Relaxed point defects in Tb2ThAl6 (P6/mmm)

Each is one defect in a periodic cell, named by the atoms that it adds and removes. Nearby atoms may have rearranged, and its site needn't be the most stable one. Unless it was free, the lattice is the bulk crystal's, which may come from another functional.

One interstitial H atom (Al18HTb6Th3), relaxed in r2SCAN with the lattice free:
28
Lattice="-6.7918 -3.9213 0 6.7918 -3.9213 0 0 -0.0001 10.9632" pbc="T T T"
Al -2.223 -6.53 0.012
Al -4.491 -5.225 0.012
Al 0.036 -5.225 0.012
Al -4.496 -2.609 0.012
Al 0.036 -2.616 0.012
Al -2.227 -1.304 0.012
Tb -6.755 -3.928 1.767
Tb -2.236 -3.913 1.767
Tb 2.309 -3.913 1.767
Al 0.036 -5.225 3.376
Al -2.238 -6.538 3.494
Al -4.491 -5.225 3.524
Al -4.481 -2.617 3.494
Al 0.036 -2.599 3.494
Al -2.227 -1.304 3.524
Th 0.036 -7.774 5.493
H 0.036 -5.225 5.493
Th -2.17 -3.951 5.493
Th 2.243 -3.951 5.493
Al -2.238 -6.538 7.492
Al -4.491 -5.225 7.463
Al -4.481 -2.617 7.492
Al 0.036 -2.6 7.492
Al -2.227 -1.304 7.463
Al 0.036 -5.225 7.611
Tb -6.755 -3.928 9.22
Tb -2.236 -3.914 9.22
Tb 2.309 -3.914 9.22
